Relaxed structures from a DFT study of an N dangling bond (backed by two Si) near the interface of Si4O5N2 on Si(001)

They can include metastable forms and reference structures, such as a clean host or a free molecule. Learned potentials proposed many of the starting structures, and made any amorphous part.

A reaction's end (H6N22O54Si154), relaxed in r2SCAN:
236
Lattice="11.5491 0 0 0 11.5491 0 -0.5436 -0.5228 28.8671" pbc="T T T"
O 10.917 7.31 0.15
O 0.391 11.348 0.298
O 3.299 11.317 0.319
Si 10.295 11.415 0.5
Si 2.203 3.563 0.643
Si 9.304 3.832 0.594
O 5.105 6.013 0.612
Si 4.94 11.247 0.63
Si 4.56 7.534 0.658
Si 5.204 3.289 0.837
Si 9.471 7.45 0.995
Si 2.262 7.595 1.021
Si 1.841 11.35 1.118
Si 9.556 1.779 1.823
O 5.569 8.075 1.816
Si 1.787 5.526 2.019
Si 9.549 9.576 1.961
Si 5.478 1.454 2.136
Si 5.462 5.238 2.053
Si 1.833 1.83 2.222
Si 9.378 5.523 2.23
Si 5.533 9.659 2.288
Si 1.81 9.427 2.384
Si 7.576 1.717 3.269
Si 11.352 1.856 3.413
Si 7.389 5.609 3.419
Si 11.4 5.556 3.43
Si 7.614 9.651 3.392
Si 3.637 5.554 3.514
Si 11.331 9.456 3.518
Si 3.688 1.721 3.629
Si 3.685 9.559 3.739
Si 7.492 3.65 4.734
Si 7.494 7.61 4.709
Si 7.577 -0.069 4.823
Si 11.352 7.497 4.814
Si 11.361 11.447 4.787
Si 3.691 3.68 4.92
Si 11.375 3.7 4.861
Si 3.691 7.509 4.878
Si 3.637 11.443 5.05
Si 9.404 7.531 6.139
Si 9.474 -0.106 6.195
Si 1.739 3.678 6.242
Si 5.639 3.67 6.217
Si 9.41 3.698 6.164
Si 1.729 7.532 6.191
Si 5.635 7.554 6.187
Si 5.652 11.424 6.223
Si 1.665 11.431 6.257
Si 9.415 5.627 7.542
Si 1.705 9.473 7.54
Si 9.441 9.478 7.512
Si 1.72 1.777 7.617
Si 5.622 1.765 7.595
Si 9.45 1.792 7.574
Si 1.741 5.626 7.581
Si 5.644 5.624 7.554
Si 5.612 9.48 7.554
Si 3.677 1.753 8.924
Si 7.533 1.759 8.946
Si 3.694 5.632 8.918
Si 11.35 5.63 8.928
Si 3.645 9.495 8.874
Si 7.535 9.489 8.911
Si 11.353 9.484 8.907
Si 11.361 1.778 8.962
Si 7.53 5.628 8.951
Si -0.177 -0.162 10.316
Si 3.658 -0.168 10.286
Si 7.522 -0.161 10.322
Si -0.177 3.695 10.297
Si 3.683 3.677 10.264
Si 7.519 3.681 10.279
Si -0.177 7.585 10.275
Si 3.658 7.595 10.257
Si 7.529 7.582 10.282
Si 9.434 3.644 11.621
Si 1.769 3.659 11.639
Si 5.595 3.686 11.633
Si 9.46 7.606 11.632
Si 5.581 7.66 11.612
Si 1.762 -0.171 11.689
Si 5.563 -0.16 11.666
Si 9.453 -0.156 11.686
Si 1.746 7.559 11.657
Si 9.478 5.614 12.846
Si 5.535 5.697 12.851
Si 5.562 1.759 13.021
Si 1.754 5.587 12.966
Si 1.745 1.755 13.062
Si 9.442 1.76 13.059
Si 1.803 9.462 13.082
Si 5.614 9.524 13.114
Si 9.447 9.494 13.078
Si 7.514 5.776 14.047
Si -0.215 5.437 14.252
Si 3.693 5.674 14.314
Si -0.184 1.707 14.445
Si 7.48 1.725 14.386
Si 3.673 1.812 14.441
Si -0.153 9.42 14.401
Si 3.712 9.459 14.532
Si 7.555 9.625 14.519
Si 7.328 3.86 15.29
Si -0.125 7.363 15.528
Si 7.527 7.55 15.596
Si -0.184 -0.24 15.814
Si 3.735 -0.101 15.822
Si -0.264 3.612 15.839
Si 3.612 3.808 15.752
Si 3.733 7.474 15.88
Si 7.623 -0.014 16.062
Si 9.068 3.859 16.751
Si 5.623 4.444 16.806
Si 9.488 7.087 16.778
Si 1.681 6.879 16.933
Si 1.747 0.169 17.032
H 1.729 1.667 17.045
Si 5.779 6.798 16.956
Si 1.702 4.371 17.07
Si 5.582 -0.042 17.316
N 9.291 5.429 17.409
Si 9.681 -0.043 17.483
O 8.305 2.759 17.782
O 1.36 7.846 18.23
O 5.364 10.106 18.21
N 5.652 1.34 18.435
O 6.043 3.95 18.352
N 9.776 7.634 18.417
O 10.246 1.116 18.534
O 6.28 6.973 18.513
O 9.47 10.232 18.47
Si 6.904 2.596 18.614
O 1.984 3.702 18.552
Si 9.705 6.004 18.946
Si 1.846 -0.06 19.369
Si 9.385 8.932 19.429
O 11.139 5.438 19.453
N 3.562 -0.11 19.619
O 3.413 8.66 19.555
Si 4.427 9.932 19.551
Si 1.804 8.369 19.689
Si 4.544 1.313 19.8
Si 7.139 7.051 19.892
Si 10.868 1.32 20.04
N 1.048 1.479 19.957
Si 1.926 3.031 20.033
N 7.798 8.656 20.021
O 7.41 2.31 20.114
N 8.486 5.915 20.116
N 1.188 9.984 20.067
N 3.488 2.519 20.575
O 1.364 7.093 20.679
O 7.553 -0.313 20.806
Si 0.448 5.694 20.815
O 10.372 9.021 20.771
O 5.405 9.692 20.814
O 10.601 -0.012 20.909
O 10.153 2.498 20.896
H 6.145 6.818 20.941
O 1.328 4.287 20.974
Si 7.01 9.735 21.073
Si 7.056 1.177 21.244
Si -0.105 10.192 21.188
N 5.373 1.151 21.352
Si 9.017 5.64 21.726
N 10.756 5.869 22.022
H 2.911 0.522 22.099
Si 3.889 1.614 22.08
O 8.639 4.155 22.202
Si 9.252 2.676 22.265
O 8.018 1.632 22.456
O 8.135 6.727 22.534
O 7.291 9.268 22.612
O 0.536 10.389 22.681
Si 7.263 7.81 23.33
O 5.661 7.396 23.385
O 10.19 2.453 23.556
O 3.948 2.057 23.65
Si 10.954 6.184 23.706
H 1.163 4.66 23.78
O 10.83 7.78 24.023
Si 1.001 10.912 24.171
N 0.864 5.474 24.304
O 3.222 8.08 24.336
O 2.509 -0.048 24.388
O 9.677 5.568 24.48
O 0.048 0.569 24.65
Si 4.722 7.58 24.662
Si 3.576 1.067 24.923
Si 10.469 1.682 24.94
N 7.872 7.771 24.919
N 7.088 4.982 25.075
N 0.873 9.5 25.132
Si 8.338 6.022 25.301
Si 10.894 8.76 25.319
O 4.581 6.01 25.407
O 9.791 9.93 25.434
O 4.894 0.292 25.46
Si 2.184 8.523 25.543
O 9.193 0.932 25.599
H 3.703 5.671 25.71
N 5.387 8.607 25.831
O 10.975 2.802 25.982
Si 1.302 5.562 25.965
Si 7.085 8.823 26.03
N 7.266 10.551 26.028
O 3.006 2.013 26.115
Si 5.919 5.069 26.183
O 1.825 7.078 26.201
Si 8.893 11.027 26.241
O 2.577 4.584 26.36
O 2.972 9.39 26.639
Si 5.931 -0.085 26.669
O 10.886 7.889 26.678
N 5.123 3.665 26.81
N 8.859 6.138 26.944
Si 3.431 3.309 27.022
N 0.006 5.25 27.03
Si 4.455 9.095 27.183
O 6.497 1.277 27.339
Si -0.401 3.609 27.359
Si 10.436 6.51 27.414
O 6.262 6.005 27.498
O 7.439 8.366 27.554
O 9.22 11.019 27.835
Si 6.094 2.738 27.948
N 5.102 10.523 27.893
Si 7.621 6.777 27.951
O 0.771 2.844 28.155
O 4.34 7.861 28.199
O 9.928 3.576 28.38
O 7.457 3.43 28.475
H 1.209 7.317 28.529
N 3.204 3.004 28.728

A reaction's end (H6N22O54Si154), relaxed in r2SCAN:
236
Lattice="11.5491 0 0 0 11.5491 0 -0.5436 -0.5228 28.8671" pbc="T T T"
O 10.913 7.292 0.164
O 0.397 11.35 0.299
O 3.305 11.323 0.324
Si 10.302 11.417 0.498
Si 9.298 3.842 0.568
O 5.15 6.022 0.591
Si 4.947 11.251 0.625
Si 2.195 3.557 0.654
Si 4.572 7.534 0.652
Si 5.195 3.281 0.825
Si 9.468 7.447 1.004
Si 2.273 7.586 1.014
Si 1.847 11.35 1.12
Si 9.561 1.788 1.81
O 5.555 8.07 1.837
Si 5.471 5.234 2.037
Si 1.792 5.524 2.022
Si 9.552 9.579 1.96
Si 5.486 1.455 2.135
Si 1.837 1.825 2.232
Si 9.378 5.514 2.228
Si 5.534 9.661 2.286
Si 1.818 9.421 2.377
Si 7.583 1.719 3.263
Si 11.353 1.857 3.411
Si 7.389 5.602 3.417
Si 11.402 5.557 3.427
Si 7.616 9.651 3.389
Si 3.648 5.558 3.505
Si 11.338 9.453 3.513
Si 3.697 1.722 3.63
Si 3.688 9.564 3.738
Si 7.495 3.647 4.735
Si 7.497 7.607 4.705
Si 7.582 -0.068 4.819
Si 11.354 7.497 4.812
Si 11.362 11.446 4.783
Si 3.698 3.684 4.915
Si 11.377 3.701 4.859
Si 3.697 7.511 4.873
Si 3.64 11.445 5.051
Si 9.406 7.53 6.137
Si 9.476 -0.108 6.193
Si 1.744 3.681 6.237
Si 5.642 3.67 6.216
Si 9.413 3.699 6.164
Si 1.734 7.532 6.187
Si 5.639 7.554 6.185
Si 5.657 11.424 6.222
Si 1.666 11.434 6.254
Si 9.417 5.628 7.541
Si 1.707 9.473 7.536
Si 9.443 9.477 7.511
Si 1.723 1.779 7.614
Si 5.625 1.765 7.595
Si 9.453 1.792 7.572
Si 1.743 5.627 7.578
Si 5.647 5.625 7.553
Si 5.616 9.48 7.553
Si 3.678 1.753 8.923
Si 7.535 1.759 8.945
Si 3.697 5.632 8.916
Si 11.353 5.631 8.927
Si 3.647 9.495 8.872
Si 7.537 9.489 8.911
Si 11.356 9.484 8.905
Si 11.363 1.779 8.96
Si 7.532 5.629 8.951
Si -0.176 -0.162 10.314
Si 3.659 -0.168 10.285
Si 7.523 -0.16 10.322
Si -0.176 3.696 10.297
Si 3.684 3.677 10.262
Si 7.521 3.682 10.279
Si -0.175 7.586 10.274
Si 3.66 7.596 10.255
Si 7.531 7.582 10.282
Si 9.436 3.645 11.621
Si 1.77 3.659 11.638
Si 5.596 3.686 11.632
Si 9.462 7.607 11.631
Si 5.582 7.661 11.612
Si 1.763 -0.171 11.689
Si 5.564 -0.159 11.665
Si 9.455 -0.154 11.685
Si 1.747 7.56 11.657
Si 9.479 5.615 12.846
Si 5.536 5.697 12.851
Si 5.562 1.759 13.02
Si 1.755 5.588 12.966
Si 1.745 1.756 13.062
Si 9.443 1.761 13.06
Si 1.803 9.463 13.082
Si 5.614 9.524 13.114
Si 9.448 9.495 13.078
Si 7.515 5.776 14.046
Si -0.215 5.438 14.253
Si 3.693 5.674 14.314
Si -0.184 1.709 14.446
Si 7.479 1.726 14.386
Si 3.673 1.813 14.441
Si -0.153 9.42 14.402
Si 3.712 9.46 14.532
Si 7.555 9.626 14.519
Si 7.327 3.86 15.291
Si -0.127 7.364 15.532
Si 7.527 7.55 15.595
Si -0.185 -0.238 15.815
Si 3.734 -0.1 15.823
Si -0.265 3.613 15.841
Si 3.61 3.809 15.753
Si 3.732 7.475 15.879
Si 7.62 -0.013 16.063
Si 9.065 3.859 16.754
Si 5.622 4.446 16.806
Si 9.485 7.085 16.78
Si 1.681 6.88 16.934
Si 1.745 0.174 17.032
H 1.726 1.673 17.047
Si 5.778 6.799 16.953
Si 1.701 4.373 17.072
Si 5.579 -0.042 17.319
N 9.284 5.429 17.416
Si 9.679 -0.041 17.482
O 8.302 2.759 17.786
O 1.364 7.845 18.235
O 5.36 10.109 18.217
N 5.649 1.343 18.439
O 6.04 3.953 18.354
N 9.771 7.633 18.42
O 10.241 1.117 18.537
O 6.279 6.973 18.512
O 9.469 10.234 18.469
Si 6.9 2.598 18.614
O 1.981 3.71 18.557
Si 9.698 6.005 18.952
Si 1.841 -0.055 19.369
Si 9.383 8.934 19.428
O 11.129 5.439 19.463
N 3.558 -0.106 19.624
O 3.41 8.665 19.569
Si 4.424 9.936 19.56
Si 1.801 8.373 19.694
Si 4.539 1.318 19.802
Si 7.132 7.058 19.892
Si 10.864 1.322 20.041
N 1.042 1.486 19.959
Si 1.921 3.037 20.036
N 7.795 8.661 20.02
O 7.403 2.317 20.118
N 8.48 5.919 20.128
N 1.18 9.989 20.061
N 3.482 2.523 20.579
O 1.351 7.099 20.684
O 7.556 -0.305 20.811
Si 0.44 5.698 20.822
O 10.367 9.024 20.771
O 5.408 9.701 20.821
O 10.598 -0.006 20.917
O 10.143 2.503 20.895
H 6.139 6.828 20.941
O 1.321 4.292 20.979
Si 7.013 9.741 21.076
Si 7.048 1.181 21.243
Si -0.108 10.194 21.188
N 5.367 1.155 21.355
Si 9.009 5.643 21.735
N 10.744 5.867 22.033
H 2.898 0.523 22.096
Si 3.878 1.612 22.083
O 8.619 4.154 22.23
Si 9.252 2.672 22.266
O 8 1.647 22.463
O 8.095 6.694 22.562
O 7.316 9.271 22.611
O 0.536 10.374 22.676
Si 7.227 7.817 23.324
O 5.639 7.429 23.37
O 10.182 2.45 23.56
O 3.946 2.05 23.654
H 1.246 4.722 23.741
Si 10.957 6.163 23.721
O 10.798 7.749 24.071
Si 1.008 10.893 24.167
H 7.072 4.383 24.337
N 0.858 5.463 24.31
O 3.225 8.094 24.337
O 2.517 -0.067 24.374
O 9.644 5.537 24.463
O 0.058 0.56 24.633
Si 4.705 7.515 24.69
Si 3.581 1.041 24.921
Si 10.488 1.675 24.942
N 7.834 7.751 24.926
N 0.877 9.487 25.129
N 7.106 4.954 25.17
Si 8.382 6.087 25.322
Si 10.903 8.758 25.344
O 4.916 0.274 25.423
O 4.597 6.03 25.375
O 9.788 9.921 25.429
Si 2.195 8.505 25.545
O 9.207 0.929 25.598
N 5.376 8.622 25.824
O 11 2.793 25.978
Si 1.347 5.551 25.966
Si 7.058 8.835 26.039
N 7.272 10.556 26.025
O 3.028 1.951 26.139
Si 5.729 5.147 26.168
O 1.808 7.08 26.217
Si 8.9 11.022 26.24
O 2.474 4.471 26.394
Si 5.933 -0.078 26.657
O 10.876 7.918 26.721
O 2.957 9.383 26.656
N 5.095 3.674 26.794
N 8.867 6.156 26.948
Si 3.401 3.289 27.016
N 0.003 5.259 27.01
Si 4.452 9.105 27.174
O 6.492 1.301 27.303
Si -0.396 3.62 27.35
O 6.29 6.037 27.418
Si 10.456 6.513 27.427
O 7.452 8.384 27.557
O 9.229 11.018 27.832
Si 6.078 2.755 27.928
N 5.099 10.541 27.883
Si 7.622 6.797 27.951
O 0.722 2.832 28.2
O 4.372 7.89 28.221
O 9.888 3.598 28.322
O 7.43 3.451 28.478
H 1.208 7.307 28.526
N 3.189 2.987 28.731

A reaction's end (H6N22O54Si154), relaxed in r2SCAN:
236
Lattice="11.5491 0 0 0 11.5491 0 -0.5436 -0.5228 28.8671" pbc="T T T"
O 10.91 7.263 0.194
O 0.39 11.35 0.306
O 3.297 11.318 0.328
Si 10.296 11.414 0.517
Si 9.299 3.842 0.584
O 5.118 6.016 0.605
Si 4.565 7.534 0.649
Si 4.941 11.25 0.625
Si 2.21 3.557 0.661
Si 5.212 3.282 0.826
Si 9.455 7.438 1.014
Si 2.27 7.584 1.028
Si 1.841 11.348 1.127
Si 9.563 1.788 1.823
O 5.569 8.074 1.817
Si 5.462 5.232 2.044
Si 1.792 5.521 2.033
Si 9.549 9.572 1.969
Si 5.486 1.455 2.135
Si 1.837 1.825 2.236
Si 9.366 5.512 2.245
Si 5.535 9.66 2.281
Si 1.812 9.42 2.385
Si 7.581 1.718 3.268
Si 11.355 1.857 3.42
Si 7.378 5.604 3.428
Si 11.398 5.555 3.433
Si 7.612 9.65 3.394
Si 3.645 5.555 3.517
Si 11.334 9.452 3.521
Si 3.699 1.72 3.632
Si 3.689 9.559 3.737
Si 7.49 3.647 4.74
Si 7.494 7.609 4.712
Si 7.581 -0.068 4.823
Si 11.353 7.495 4.818
Si 11.362 11.445 4.789
Si 3.696 3.68 4.922
Si 11.375 3.701 4.866
Si 3.696 7.51 4.879
Si 3.642 11.441 5.051
Si 9.404 7.531 6.141
Si 9.476 -0.108 6.197
Si 1.743 3.68 6.243
Si 5.64 3.669 6.223
Si 9.41 3.699 6.167
Si 1.733 7.532 6.191
Si 5.637 7.556 6.191
Si 5.656 11.424 6.225
Si 1.668 11.432 6.256
Si 9.416 5.628 7.545
Si 1.707 9.473 7.54
Si 9.443 9.477 7.514
Si 1.722 1.778 7.617
Si 5.624 1.764 7.598
Si 9.452 1.792 7.575
Si 1.744 5.627 7.582
Si 5.646 5.625 7.557
Si 5.616 9.481 7.557
Si 3.678 1.753 8.925
Si 7.535 1.759 8.948
Si 3.697 5.634 8.92
Si 11.353 5.632 8.929
Si 3.647 9.496 8.875
Si 7.537 9.49 8.914
Si 11.356 9.485 8.908
Si 11.363 1.779 8.962
Si 7.532 5.631 8.953
Si -0.175 -0.161 10.316
Si 3.659 -0.167 10.287
Si 7.524 -0.159 10.324
Si -0.175 3.697 10.297
Si 3.685 3.678 10.263
Si 7.521 3.682 10.279
Si -0.174 7.587 10.276
Si 3.66 7.598 10.258
Si 7.532 7.584 10.284
Si 9.437 3.647 11.62
Si 1.772 3.661 11.637
Si 5.598 3.687 11.632
Si 9.463 7.609 11.633
Si 5.583 7.663 11.613
Si 1.764 -0.168 11.69
Si 5.565 -0.158 11.665
Si 9.456 -0.153 11.687
Si 1.748 7.563 11.659
Si 9.48 5.616 12.845
Si 5.537 5.698 12.85
Si 5.564 1.761 13.02
Si 1.757 5.589 12.964
Si 1.748 1.759 13.062
Si 9.444 1.764 13.059
Si 1.805 9.467 13.083
Si 5.616 9.527 13.115
Si 9.45 9.498 13.079
Si 7.515 5.778 14.046
Si -0.212 5.44 14.249
Si 3.695 5.675 14.313
Si -0.182 1.713 14.442
Si 7.482 1.73 14.385
Si 3.676 1.816 14.44
Si -0.15 9.427 14.403
Si 3.715 9.464 14.531
Si 7.557 9.631 14.519
Si 7.328 3.863 15.291
Si -0.121 7.368 15.524
Si 7.526 7.554 15.593
Si -0.181 -0.229 15.816
Si 3.741 -0.096 15.822
Si -0.261 3.616 15.837
Si 3.615 3.81 15.753
Si 3.734 7.477 15.875
Si 7.626 -0.007 16.062
Si 9.07 3.862 16.749
Si 5.625 4.448 16.809
Si 9.489 7.091 16.766
Si 1.685 6.878 16.927
Si 1.753 0.179 17.029
H 1.736 1.678 17.048
Si 5.777 6.802 16.952
Si 1.705 4.371 17.068
Si 5.588 -0.035 17.318
N 9.292 5.434 17.407
Si 9.685 -0.027 17.484
O 8.309 2.769 17.789
O 1.369 7.839 18.232
O 5.373 10.114 18.212
N 5.659 1.347 18.442
O 6.046 3.959 18.358
N 9.778 7.642 18.406
O 10.241 1.131 18.547
O 6.27 6.982 18.515
O 9.483 10.245 18.468
Si 6.908 2.605 18.618
O 1.98 3.712 18.558
Si 9.704 6.017 18.937
Si 1.852 -0.056 19.362
Si 9.388 8.94 19.417
O 11.128 5.445 19.466
N 3.567 -0.105 19.618
O 3.422 8.666 19.555
Si 4.436 9.939 19.553
Si 1.815 8.375 19.683
Si 4.546 1.319 19.804
Si 7.133 7.075 19.885
Si 10.875 1.317 20.048
N 1.051 1.482 19.96
Si 1.929 3.033 20.035
N 7.801 8.673 20.009
O 7.417 2.323 20.122
N 8.486 5.939 20.113
N 1.191 9.986 20.052
N 3.487 2.521 20.58
O 1.368 7.1 20.68
O 7.562 -0.301 20.81
Si 0.46 5.701 20.808
O 10.377 9.012 20.759
O 5.415 9.702 20.816
O 10.603 -0.018 20.909
O 10.178 2.488 20.939
O 1.329 4.294 20.979
H 6.158 6.841 20.951
Si 7.019 9.745 21.076
Si 7.052 1.184 21.244
Si -0.1 10.184 21.173
N 5.374 1.158 21.356
Si 9.014 5.675 21.712
N 10.767 5.887 22.035
H 2.916 0.506 22.089
Si 3.883 1.608 22.087
O 8.663 4.182 22.206
Si 9.241 2.683 22.269
O 8.014 1.643 22.461
O 8.158 6.733 22.571
O 7.32 9.27 22.606
O 0.538 10.356 22.663
Si 7.227 7.816 23.329
O 5.642 7.434 23.367
O 10.099 2.57 23.645
O 3.925 2.049 23.653
H 1.394 4.811 23.714
Si 11.03 6.162 23.701
O 10.723 7.659 24.202
Si 0.983 10.897 24.154
N 0.879 5.434 24.323
O 3.226 8.078 24.33
O 2.478 -0.047 24.389
H 9.534 4.477 24.355
O 9.658 5.441 24.48
O 0.006 0.575 24.56
Si 4.71 7.49 24.697
Si 3.563 1.053 24.93
N 7.837 7.768 24.928
Si 10.46 1.683 24.964
N 7.106 4.926 25.122
N 0.856 9.474 25.102
O 4.892 0.273 25.43
O 4.601 6.028 25.399
Si 8.228 6.073 25.373
Si 10.894 8.758 25.412
Si 2.196 8.511 25.527
O 9.783 9.921 25.459
O 9.196 0.924 25.62
N 5.366 8.623 25.821
O 10.983 2.795 26.004
Si 1.362 5.558 25.994
Si 7.043 8.835 26.048
N 7.258 10.558 26.031
O 3.017 1.974 26.14
Si 5.804 5.13 26.121
O 1.795 7.095 26.212
Si 8.879 11.019 26.265
O 2.48 4.486 26.428
O 2.947 9.404 26.632
Si 5.916 -0.074 26.659
N 5.107 3.678 26.804
O 10.902 7.965 26.812
N 8.875 6.197 26.944
Si 3.427 3.302 27.025
N -0.01 5.274 26.996
Si 4.436 9.107 27.167
O 6.487 1.294 27.311
Si -0.392 3.634 27.375
O 6.267 6.023 27.47
Si 10.453 6.534 27.452
O 7.433 8.385 27.567
Si 6.087 2.763 27.918
N 5.085 10.54 27.882
O 9.212 11.017 27.854
Si 7.601 6.793 27.963
O 0.735 2.847 28.204
O 4.327 7.897 28.215
O 9.907 3.627 28.361
O 7.451 3.432 28.475
H 1.204 7.298 28.54
N 3.201 2.981 28.739

A reaction's end (H6N22O54Si154), relaxed in HSE06:
236
Lattice="11.5491 0 0 0 11.5491 0 -0.5436 -0.5228 28.8671" pbc="T T T"
O 10.914 7.281 0.159
O 3.299 11.317 0.343
O 0.391 11.351 0.325
Si 10.299 11.415 0.521
Si 9.3 3.829 0.572
O 5.148 6.03 0.613
Si 4.94 11.247 0.632
Si 2.196 3.563 0.664
Si 4.572 7.538 0.676
Si 5.18 3.289 0.831
Si 9.474 7.443 0.999
Si 2.273 7.583 1.041
Si 1.843 11.35 1.137
Si 9.565 1.786 1.829
O 5.553 8.074 1.859
Si 1.798 5.521 2.044
Si 9.556 9.572 1.971
Si 5.479 1.459 2.137
Si 5.465 5.237 2.051
Si 1.842 1.829 2.242
Si 9.381 5.511 2.227
Si 5.532 9.664 2.3
Si 1.816 9.422 2.395
Si 7.581 1.718 3.268
Si 11.357 1.859 3.422
Si 7.393 5.598 3.422
Si 11.401 5.555 3.437
Si 7.618 9.649 3.397
Si 3.649 5.56 3.523
Si 11.337 9.452 3.527
Si 3.699 1.723 3.64
Si 3.688 9.567 3.751
Si 7.497 3.645 4.74
Si 7.499 7.606 4.709
Si 7.583 -0.068 4.823
Si 11.354 7.494 4.821
Si 11.363 11.447 4.79
Si 3.701 3.684 4.926
Si 11.378 3.701 4.869
Si 3.698 7.514 4.885
Si 3.642 11.448 5.062
Si 9.405 7.529 6.142
Si 9.477 -0.106 6.197
Si 1.747 3.682 6.243
Si 5.646 3.67 6.223
Si 9.413 3.697 6.169
Si 1.734 7.532 6.194
Si 5.642 7.554 6.19
Si 5.66 11.425 6.227
Si 1.666 11.434 6.26
Si 9.418 5.627 7.545
Si 1.708 9.474 7.539
Si 9.444 9.477 7.512
Si 1.723 1.78 7.618
Si 5.628 1.764 7.599
Si 9.454 1.791 7.576
Si 1.745 5.627 7.584
Si 5.649 5.625 7.557
Si 5.619 9.481 7.556
Si 3.68 1.752 8.924
Si 7.538 1.758 8.948
Si 3.699 5.633 8.919
Si 11.354 5.631 8.929
Si 3.649 9.496 8.872
Si 7.54 9.49 8.913
Si 11.357 9.486 8.906
Si 11.364 1.779 8.963
Si 7.534 5.63 8.953
Si -0.174 -0.162 10.314
Si 3.66 -0.168 10.286
Si 7.526 -0.16 10.323
Si -0.174 3.697 10.296
Si 3.686 3.677 10.261
Si 7.523 3.682 10.277
Si -0.173 7.588 10.273
Si 3.661 7.598 10.255
Si 7.533 7.583 10.282
Si 9.438 3.646 11.618
Si 1.773 3.661 11.635
Si 5.599 3.684 11.628
Si 9.464 7.61 11.63
Si 5.583 7.663 11.608
Si 1.764 -0.17 11.688
Si 5.566 -0.16 11.663
Si 9.458 -0.154 11.685
Si 1.748 7.562 11.654
Si 9.484 5.617 12.839
Si 5.538 5.696 12.841
Si 5.565 1.759 13.016
Si 1.758 5.59 12.96
Si 1.747 1.759 13.057
Si 9.445 1.764 13.055
Si 1.804 9.463 13.08
Si 5.616 9.524 13.112
Si 9.449 9.496 13.077
Si 7.516 5.777 14.032
Si -0.211 5.443 14.247
Si 3.698 5.673 14.303
Si -0.182 1.715 14.438
Si 7.482 1.726 14.38
Si 3.675 1.814 14.434
Si -0.152 9.422 14.401
Si 3.713 9.459 14.526
Si 7.556 9.627 14.516
Si 7.331 3.864 15.278
Si -0.123 7.365 15.529
Si 7.532 7.544 15.581
Si 3.613 3.81 15.74
Si -0.185 -0.23 15.806
Si 3.732 -0.099 15.813
Si -0.264 3.62 15.83
Si 3.741 7.468 15.866
Si 7.617 -0.011 16.057
Si 9.065 3.863 16.746
Si 5.625 4.446 16.789
Si 9.485 7.077 16.771
Si 5.787 6.796 16.944
Si 1.693 6.875 16.921
Si 1.745 0.191 17.019
H 1.728 1.69 17.013
Si 1.705 4.372 17.058
Si 5.571 -0.035 17.313
N 9.289 5.427 17.416
Si 9.679 -0.036 17.475
O 8.294 2.757 17.764
O 1.393 7.834 18.227
O 5.354 10.12 18.211
O 6.036 3.948 18.333
N 5.641 1.348 18.426
N 9.758 7.636 18.407
O 9.468 10.233 18.448
O 10.238 1.113 18.537
O 1.978 3.713 18.545
O 6.294 6.977 18.499
Si 6.896 2.597 18.597
Si 9.695 6.014 18.949
Si 1.843 -0.047 19.355
Si 9.383 8.941 19.415
O 11.125 5.457 19.465
N 3.556 -0.097 19.612
O 3.418 8.674 19.57
Si 4.425 9.949 19.555
Si 1.813 8.374 19.683
Si 4.535 1.327 19.791
N 1.043 1.491 19.944
Si 7.139 7.071 19.882
Si 10.868 1.318 20.038
Si 1.918 3.044 20.024
N 7.799 8.674 20.015
N 1.19 9.991 20.043
O 7.402 2.311 20.097
N 8.483 5.934 20.128
N 3.476 2.526 20.57
O 1.356 7.107 20.677
O 10.377 9.029 20.746
O 7.553 -0.301 20.828
Si 0.441 5.711 20.817
O 5.41 9.714 20.812
O 10.617 -0.012 20.909
O 10.146 2.484 20.907
H 6.139 6.846 20.928
O 1.319 4.303 20.964
Si 7.012 9.745 21.075
Si 7.041 1.19 21.232
Si -0.094 10.189 21.174
N 5.362 1.169 21.337
Si 9.013 5.653 21.734
N 10.748 5.885 22.032
H 2.9 0.519 22.084
Si 3.875 1.612 22.07
O 8.64 4.159 22.217
Si 9.25 2.67 22.268
O 7.981 1.668 22.454
O 8.084 6.689 22.562
O 7.305 9.262 22.605
O 0.548 10.361 22.664
Si 7.216 7.812 23.321
O 5.629 7.428 23.375
O 3.951 2.041 23.642
O 10.155 2.437 23.575
H 1.259 4.751 23.725
Si 10.952 6.17 23.722
O 10.791 7.751 24.083
Si 1.006 10.885 24.156
H 7.071 4.381 24.345
N 0.847 5.463 24.312
O 3.225 8.082 24.348
O 2.506 -0.056 24.365
O 9.635 5.545 24.453
O 0.04 0.54 24.612
Si 4.705 7.509 24.7
Si 3.582 1.041 24.913
Si 10.482 1.657 24.947
N 7.819 7.75 24.923
N 0.88 9.481 25.124
N 7.109 4.953 25.175
Si 8.377 6.093 25.317
O 4.905 0.261 25.424
O 4.608 6.026 25.383
Si 10.907 8.755 25.356
Si 2.192 8.492 25.549
O 9.784 9.905 25.467
O 9.211 0.911 25.618
N 5.369 8.618 25.835
O 11.011 2.763 25.987
Si 1.34 5.542 25.964
Si 7.05 8.832 26.044
N 7.266 10.553 26.041
O 3.042 1.958 26.13
Si 5.738 5.145 26.177
O 1.804 7.067 26.218
Si 8.896 11.012 26.267
O 2.47 4.465 26.389
Si 5.917 -0.085 26.661
O 10.896 7.906 26.726
O 2.951 9.363 26.665
N 5.096 3.678 26.804
N 8.871 6.166 26.938
Si 3.402 3.292 27.014
N -0.005 5.244 27.004
Si 4.445 9.096 27.187
O 6.462 1.296 27.308
Si -0.404 3.606 27.351
O 6.301 6.028 27.428
Si 10.46 6.506 27.424
O 7.449 8.379 27.556
Si 6.066 2.75 27.938
Si 7.631 6.797 27.946
N 5.086 10.536 27.89
O 9.218 11.013 27.859
O 0.706 2.841 28.226
O 4.369 7.896 28.247
O 9.868 3.581 28.306
O 7.419 3.421 28.506
H 1.213 7.289 28.549
N 3.182 2.995 28.729
